Relaxed structures: In0.375Ga0.625As/In0.25Al0.75As0.875Sb0.125 on In0.375Ga0.625As(001)

Each layer is strained to the substrate's lattice, and an alloy is one quasirandom cell.

A superlattice of the two layers (Al18As45Ga15In15Sb3), relaxed in r2SCAN:
96
Lattice="8.2222 0 0 0 8.2222 0 0 0 34.9712" pbc="T T T"
Ga 0.026 4.125 0.595
In 0.027 8.215 0.649
Ga 4.1 0.069 0.698
Ga 4.104 4.039 0.705
As 6.197 4.177 2.01
As 2.04 4.155 2.052
As 6.079 8.15 2.126
As 2.158 8.165 2.173
Ga 2.095 6.122 3.543
Ga 6.137 6.125 3.529
In 2.069 2.089 3.638
In 6.158 2.091 3.588
As 0.001 6.161 4.885
As 4.119 6.057 5.002
As 8.21 2.049 5.143
As 4.128 2.164 5.206
Ga 4.116 4.157 6.591
In 8.22 4.173 6.602
In 8.22 8.15 6.605
In 4.116 8.176 6.587
As 2.165 4.139 8.084
As 6.059 4.14 8.089
As 2.062 8.215 8.195
As 6.163 8.214 8.201
Ga 2.092 2.098 9.514
Ga 6.13 2.098 9.514
Ga 2.094 6.143 9.51
Ga 6.129 6.143 9.51
As 8.219 6.065 10.804
As 8.221 2.172 10.859
As 4.114 6.174 10.917
As 4.112 2.053 10.973
Ga 4.114 4.153 12.309
Ga 8.217 4.156 12.317
Ga 4.115 8.18 12.35
In 8.213 8.196 12.304
As 2.069 4.216 13.68
As 6.15 4.204 13.701
As 2.138 8.112 13.787
As 6.079 8.125 13.813
In 2.097 2.085 15.177
In 6.116 2.088 15.239
Ga 2.084 6.129 15.234
Ga 6.131 6.127 15.245
As 0.004 6.069 16.607
As 0.024 2.154 16.706
As 4.101 6.146 16.71
As 4.073 2.057 16.848
Al 0.028 4.11 18.123
In 0.021 8.215 18.135
Al 4.086 8.199 18.144
Al 4.08 4.122 18.15
As 6.167 4.008 19.443
As 6.062 0.095 19.57
As 2.053 4.113 19.585
As 2.155 8.221 19.669
Al 2.095 2.072 21.042
Al 6.125 2.096 20.995
In 6.186 6.119 20.956
Al 2.019 6.151 20.99
As 8.202 2.081 22.321
As 0.077 6.143 22.433
As 4.135 2.099 22.517
Sb 4.038 6.145 22.646
In 8.147 0.029 23.935
Al 4.209 0.137 24.023
In 0.011 4.081 24.025
Al 4.113 3.992 24.111
Sb 2.123 0.018 25.584
As 6.096 0.018 25.579
As 2.15 4.08 25.571
As 6.081 4.09 25.559
Al 6.114 6.148 26.949
Al 6.127 2.069 26.964
Al 2.096 6.05 27.036
Al 2.079 2.161 27.05
As 8.202 2.175 28.283
As 8.195 6.051 28.32
As 4.114 2.063 28.429
As 4.128 6.156 28.463
In 0.016 0.035 29.766
Al 4.094 0.022 29.838
Al 4.118 4.088 29.832
Al 8.205 4.074 29.8
As 6.169 3.977 31.175
As 2.044 4.074 31.205
As 2.126 0.027 31.327
As 6.09 0.131 31.25
Al 1.992 6.128 32.581
In 6.23 6.143 32.61
Al 2.075 2.087 32.727
Al 6.144 2.082 32.744
As 0.004 2.139 34.093
As 0.11 6.086 34.107
As 4.106 2.067 34.195
Sb 4.02 6.156 34.201
